Relaxed structures from a DFT study of SiMe3(NMe2) adsorbed on bare TiN(111), ending in Ti

They can include metastable forms and reference structures, such as a clean host or a free molecule. Learned potentials proposed many of the starting structures, and made any amorphous part.

A slab (C5H15N37O12SiTi48), relaxed in rev-vdW-DF2 with the first 48 atoms held:
118
Lattice="10.362 0 0 -5.181 8.9737 0 0 0 29.0406" pbc="T T F"
O 1.727 0 5.007
O 6.908 0 5.007
O -0.863 1.496 5.007
O 4.317 1.496 5.007
O 1.727 2.991 5.007
O 6.908 2.991 5.007
O -0.863 4.487 5.007
O 4.317 4.487 5.007
O -3.454 5.982 5.007
O 1.727 5.982 5.007
O -0.863 7.479 5.007
O 4.317 7.479 5.007
Ti 3.454 0 5.958
Ti 8.635 0 5.958
Ti 0.863 1.496 5.958
Ti 6.045 1.496 5.958
Ti -1.727 2.991 5.958
Ti 3.454 2.991 5.958
Ti 0.863 4.487 5.958
Ti 6.045 4.487 5.958
Ti -1.727 5.982 5.958
Ti 3.454 5.982 5.958
Ti -4.317 7.479 5.958
Ti 0.863 7.479 5.958
N 0 0 7.18
N 5.181 0 7.18
N 2.591 1.496 7.18
N 7.772 1.496 7.18
N 0 2.991 7.18
N 5.181 2.991 7.18
N -2.591 4.487 7.18
N 2.591 4.487 7.18
N 0 5.982 7.18
N 5.181 5.982 7.18
N -2.591 7.479 7.18
N 2.591 7.479 7.18
Ti 1.727 0 8.401
Ti 6.908 0 8.401
Ti -0.863 1.496 8.401
Ti 4.317 1.496 8.401
Ti 1.727 2.991 8.401
Ti 6.908 2.991 8.401
Ti -0.863 4.487 8.401
Ti 4.317 4.487 8.401
Ti -3.454 5.982 8.401
Ti 1.727 5.982 8.401
Ti -0.863 7.479 8.401
Ti 4.317 7.479 8.401
N 3.451 0.007 9.646
N 8.636 0.005 9.642
N 0.868 1.502 9.64
N 6.051 1.494 9.646
N -1.715 2.999 9.643
N 3.464 2.988 9.645
N 0.865 4.497 9.646
N 6.048 4.482 9.64
N -1.733 5.989 9.644
N 3.446 5.979 9.638
N 0.858 7.481 9.643
N 6.035 7.481 9.643
Ti 0.004 0.019 10.884
Ti 2.586 1.493 10.886
Ti 7.778 1.514 10.881
Ti 0.02 3.01 10.895
Ti 5.2 2.98 10.899
Ti 2.591 4.467 10.875
Ti 7.773 4.476 10.874
Ti -0.019 5.993 10.876
Ti 5.159 5.96 10.866
Ti -2.61 7.5 10.872
Ti 2.581 7.479 10.864
Ti -0.003 8.971 10.872
N 6.874 5.984 12.027
N 1.694 0 12.122
N -0.85 1.514 12.109
N 4.33 1.492 12.127
N 1.733 3.007 12.141
N 6.919 2.989 12.147
N -0.864 4.503 12.131
N 4.33 4.477 12.105
N 1.728 6 12.066
N -0.863 7.487 12.13
N 4.323 7.473 12.058
N 1.738 8.966 12.071
Ti 3.457 0.01 13.191
Ti 0.874 1.51 13.21
Ti -1.707 2.994 13.192
Ti 3.472 3.003 13.194
Ti 6.07 4.529 13.232
Ti -1.776 6 13.215
Ti 3.442 5.995 13.211
Ti 6.038 7.437 13.241
Ti 3.465 8.954 13.222
Ti 6.083 1.406 13.275
Ti 0.881 4.598 13.271
Ti 0.914 7.493 13.38
H -0.179 6.003 14.203
H -0.168 8.963 14.21
H 7.865 0.99 14.762
H 2.748 4.995 14.808
C 7.222 0.012 14.944
C 6.886 5.993 14.89
C 2.069 5.944 14.952
H 6.359 5.106 15.341
Si 3.113 7.477 15.314
H -2.465 5.979 15.37
H 6.383 6.882 15.358
H 6.619 0.333 15.806
H 1.437 5.624 15.793
H 9.281 0.589 16.889
N 3.749 7.482 16.926
H 3.647 5.388 17.161
H -4.873 8.596 17.446
C 4.383 8.672 17.469
H 5.209 6.106 17.641
C 4.112 6.265 17.631
H 4.076 8.831 18.519
H 3.773 6.311 18.682

A slab (C5H15N37O12SiTi48), relaxed in vdW-DF2 with the first 48 atoms held:
118
Lattice="10.6041 0 0 -5.3021 9.1834 0 0 0 29.7192" pbc="T T F"
O 1.768 0 5.124
O 7.069 0 5.124
O -0.883 1.531 5.124
O 4.418 1.531 5.124
O 1.768 3.061 5.124
O 7.069 3.061 5.124
O -0.883 4.592 5.124
O 4.418 4.592 5.124
O -3.535 6.122 5.124
O 1.768 6.122 5.124
O -0.883 7.653 5.124
O 4.418 7.653 5.124
Ti 3.534 0 6.098
Ti 8.837 0 6.098
Ti 0.883 1.531 6.098
Ti 6.186 1.531 6.098
Ti -1.768 3.061 6.098
Ti 3.534 3.061 6.098
Ti 0.883 4.592 6.098
Ti 6.186 4.592 6.098
Ti -1.768 6.122 6.098
Ti 3.534 6.122 6.098
Ti -4.418 7.653 6.098
Ti 0.883 7.653 6.098
N 0 0 7.348
N 5.302 0 7.348
N 2.651 1.531 7.348
N 7.953 1.531 7.348
N 0 3.061 7.348
N 5.302 3.061 7.348
N -2.651 4.592 7.348
N 2.651 4.592 7.348
N 0 6.122 7.348
N 5.302 6.122 7.348
N -2.651 7.653 7.348
N 2.651 7.653 7.348
Ti 1.768 0 8.597
Ti 7.069 0 8.597
Ti -0.883 1.531 8.597
Ti 4.418 1.531 8.597
Ti 1.768 3.061 8.597
Ti 7.069 3.061 8.597
Ti -0.883 4.592 8.597
Ti 4.418 4.592 8.597
Ti -3.535 6.122 8.597
Ti 1.768 6.122 8.597
Ti -0.883 7.653 8.597
Ti 4.418 7.653 8.597
N 3.538 0.005 9.867
N 8.839 -0.001 9.867
N 0.888 1.532 9.864
N 6.192 1.534 9.865
N -1.764 3.061 9.867
N 3.54 3.063 9.863
N 0.88 4.593 9.861
N 6.188 4.595 9.865
N -1.768 6.126 9.861
N 3.532 6.125 9.863
N -4.419 7.654 9.866
N 0.88 7.655 9.862
Ti 2.659 1.539 11.142
Ti 7.957 1.525 11.146
Ti 0.013 3.068 11.142
Ti 5.315 3.067 11.144
Ti 2.641 4.58 11.106
Ti 7.951 4.578 11.127
Ti -0.014 6.124 11.133
Ti 5.288 6.125 11.14
Ti -2.656 7.676 11.128
Ti 2.64 7.655 11.114
Ti 0.014 9.177 11.129
Ti 5.304 9.177 11.145
N -3.537 6.125 12.323
N 7.08 0.019 12.398
N -0.873 1.532 12.399
N 4.427 1.538 12.387
N 1.768 3.047 12.405
N 7.084 3.083 12.405
N -0.898 4.584 12.395
N 4.442 4.586 12.394
N 1.732 6.112 12.351
N -0.897 7.66 12.392
N 4.446 7.67 12.396
N -3.539 9.18 12.399
Ti 3.561 0.034 13.513
Ti 0.885 1.492 13.518
Ti 6.166 1.568 13.522
Ti 8.844 3.037 13.512
Ti 3.518 3.122 13.528
Ti 0.903 4.61 13.539
Ti -1.763 6.12 13.532
Ti 3.5 6.14 13.455
Ti 3.524 9.138 13.537
Ti 6.243 4.651 13.587
Ti -4.343 7.607 13.583
Ti 0.897 7.675 13.561
H 5.293 0.029 14.507
H 0.002 6.132 14.503
C 2.656 4.599 15.228
C 2.702 7.612 15.238
C -3.374 6.123 15.304
H 3.144 3.681 15.631
H 1.628 4.592 15.664
H -2.358 6.118 15.744
H 1.682 7.604 15.684
H 3.197 8.519 15.655
H 6.733 5.237 15.754
H -3.872 6.998 15.768
Si 3.68 6.085 15.868
N 4.18 6.08 17.528
H 4.223 3.967 17.695
H 4.308 8.192 17.681
C 4.636 4.844 18.192
H 5.732 4.759 18.187
C 4.682 7.302 18.187
H 5.78 7.342 18.189
H 4.299 4.839 19.234
H 4.338 7.328 19.226
